Relaxed crystal structures

CaRuB (P4/nmm), relaxed in r2SCAN+rVV10:
{"group": "P4/nmm", "origin": 2, "cell": {"a": 3.982, "c": 7.963}, "sites": [["Ca", "2c", 0.25, 0.25, 0.287], ["Ru", "2a", 0.75, 0.25, 0], ["B", "2c", 0.25, 0.25, 0.9193]]}

ScMgB (P-3m1), relaxed in r2SCAN+rVV10:
{"group": "P-3m1", "cell": {"a": 3.169, "c": 11.443}, "sites": [["Sc", "2c", 0, 0, 0.1494], ["Mg", "2d", "1/3", "2/3", 0.3863], ["B", "2d", "1/3", "2/3", 0.0005]]}

ScBC (P63/mmc), relaxed in r2SCAN+rVV10:
{"group": "P6_3/mmc", "cell": {"a": 2.908, "c": 7.286}, "sites": [["Sc", "2a", 0, 0, 0], ["B", "2c", "1/3", "2/3", 0.25], ["C", "2d", "1/3", "2/3", 0.75]]}

ScBC (Cmcm), relaxed in r2SCAN+rVV10:
{"group": "Cmcm", "cell": {"a": 3.348, "b": 11.948, "c": 3.216}, "sites": [["Sc", "4c", 0, 0.1526, 0.25], ["B", "4c", 0, 0.4603, 0.25], ["C", "4c", 0, 0.3372, 0.25]]}

TiReB (Cmcm), relaxed in r2SCAN+rVV10:
{"group": "Cmcm", "cell": {"a": 3.177, "b": 14.363, "c": 3.061}, "sites": [["Ti", "4c", 0, 0.0857, 0.25], ["Re", "4c", 0, 0.3003, 0.25], ["B", "4c", 0, 0.4654, 0.25]]}

NbPdB (Cmcm), relaxed in r2SCAN+rVV10:
{"group": "Cmcm", "cell": {"a": 3.381, "b": 14.169, "c": 3.102}, "sites": [["Nb", "4c", 0, 0.0906, 0.25], ["Pd", "4c", 0, 0.3021, 0.25], ["B", "4c", 0, 0.4694, 0.25]]}

SrRuB (P4/nmm), relaxed in r2SCAN+rVV10:
{"group": "P4/nmm", "origin": 2, "cell": {"a": 4.028, "c": 8.702}, "sites": [["Sr", "2c", 0.25, 0.25, 0.2819], ["Ru", "2a", 0.75, 0.25, 0], ["B", "2c", 0.25, 0.25, 0.9313]]}
